Relaxed structures: Cmc21 ZrGeTe4(010) on Fm-3m CeO2(110)

1 cell of ZrGeTe4(010) on 2 of CeO2(110), with [100] along [1-10]; the film is strained by −2.2% and −4.0% in the plane and +3.2% along its normal. The learned potential PET-MAD placed the film on the substrate, for up to three pairs of terminations. DFT then relaxed up to 6 Å on each side of the interface, with the rest of the substrate held and the rest of the film rigid, and the same atoms of each slab alone.

The interface (20 Ce, 6 Ge, 40 O, 24 Te and 6 Zr atoms), relaxed in r2SCAN+rVV10:
96
Lattice="3.8341 0 0 0 10.8444 0 0 0 57.6" pbc="T T F"
O 0 1.415 6.97
O 3.826 3.987 6.974
O 0 6.837 6.97
O 3.826 9.41 6.974
Ce 1.918 2.706 7.098
Ce 1.918 8.128 7.098
Ce 0.001 5.419 8.734
Ce 0.001 10.841 8.734
O 1.92 1.36 8.845
O 1.917 4.057 8.845
O 1.92 6.782 8.845
O 1.917 9.479 8.845
O 0.001 1.354 10.761
Ce 1.918 2.711 10.805
O 3.833 4.06 10.76
O 0.001 6.776 10.761
Ce 1.918 8.133 10.805
O 3.833 9.482 10.76
Ce 0 0 12.669
O 1.917 1.355 12.669
O 1.917 4.067 12.669
Ce 0 5.422 12.669
O 1.917 6.778 12.669
O 1.917 9.489 12.669
O 0 1.355 14.586
Ce 1.917 2.711 14.586
O 0 4.067 14.586
O 0 6.778 14.586
Ce 1.917 8.133 14.586
O 0 9.489 14.586
Ce 0 0 16.504
O 1.917 1.355 16.504
O 1.917 4.067 16.504
Ce 0 5.422 16.504
O 1.917 6.778 16.504
O 1.917 9.489 16.504
O 0 1.355 18.421
Ce 1.917 2.711 18.421
O 0 4.067 18.421
O 0 6.778 18.421
Ce 1.917 8.133 18.421
O 0 9.489 18.421
Ce 3.833 0.002 20.302
O 1.915 1.356 20.334
O 1.919 4.064 20.346
Ce 0.002 5.418 20.31
O 1.919 6.769 20.334
O 1.918 9.49 20.328
O 3.829 1.349 22.243
O 0.005 6.767 22.248
O 0.002 9.483 22.232
Ce 1.916 2.704 22.34
O 0.006 4.079 22.277
Ce 1.921 8.127 22.32
Ce 0.011 5.444 24.024
Ce 0 10.808 23.999
O 1.9 1.263 24.098
O 1.924 6.7 24.117
O 1.919 9.535 24.112
O 1.931 4.123 24.186
Te 3.573 2.56 26.411
Te 3.632 0.093 27.633
Te 1.686 5.224 27.968
Zr 1.693 2.176 28.565
Te 1.698 8.452 29.725
Ge 3.607 5.586 29.792
Ge 1.699 0.146 30.53
Te 3.604 3.052 30.631
Zr 3.616 7.615 31.806
Te 3.617 10.621 32.323
Te 1.698 5.539 32.671
Te 1.701 7.921 34.036
Te 1.701 2.496 34.67
Te 1.701 0.111 36.035
Te 3.617 5.204 36.386
Zr 3.619 2.199 36.907
Te 3.617 8.437 38.101
Ge 1.698 5.564 38.195
Ge 3.617 0.138 38.904
Te 1.701 3.014 38.997
Zr 1.702 7.62 40.191
Te 1.7 10.621 40.712
Te 3.616 5.539 41.061
Te 3.618 7.921 42.426
Te 3.618 2.496 43.06
Te 3.618 0.111 44.425
Te 1.7 5.204 44.776
Zr 1.702 2.199 45.296
Te 1.705 8.469 46.478
Ge 3.615 5.597 46.56
Ge 1.701 0.173 47.294
Te 3.615 3.051 47.363
Zr 3.622 7.603 48.552
Te 3.617 10.657 49.094
Te 1.703 5.522 49.451
Te 1.708 7.958 50.731

The strained slab of Cmc21 ZrGeTe4(010) alone (6 Ge, 24 Te and 6 Zr atoms), relaxed in r2SCAN+rVV10:
36
Lattice="3.8341 0 0 0 10.8444 0 0 0 38.4" pbc="T T F"
Te 3.632 2.491 6.991
Te 3.63 0.079 8.279
Te 1.713 5.194 8.627
Zr 1.714 2.15 9.191
Ge 3.63 5.547 10.439
Te 1.712 8.418 10.376
Ge 1.713 0.118 11.17
Te 3.631 3.008 11.264
Zr 3.629 7.579 12.452
Te 3.629 10.59 12.969
Te 1.711 5.508 13.318
Te 1.714 7.89 14.683
Te 1.714 2.465 15.317
Te 1.713 0.08 16.682
Te 3.629 5.173 17.033
Zr 3.631 2.168 17.553
Te 3.629 8.405 18.748
Ge 1.71 5.533 18.842
Ge 3.629 0.107 19.551
Te 1.713 2.983 19.643
Zr 1.714 7.588 20.838
Te 1.712 10.59 21.359
Te 3.628 5.508 21.707
Te 3.631 7.89 23.073
Te 3.631 2.465 23.707
Te 3.63 0.08 25.072
Te 1.712 5.173 25.423
Zr 1.714 2.168 25.943
Te 1.717 8.438 27.125
Ge 3.627 5.566 27.207
Ge 1.713 0.142 27.94
Te 3.627 3.02 28.01
Zr 3.635 7.572 29.199
Te 3.63 10.626 29.741
Te 1.716 5.49 30.098
Te 1.72 7.927 31.377
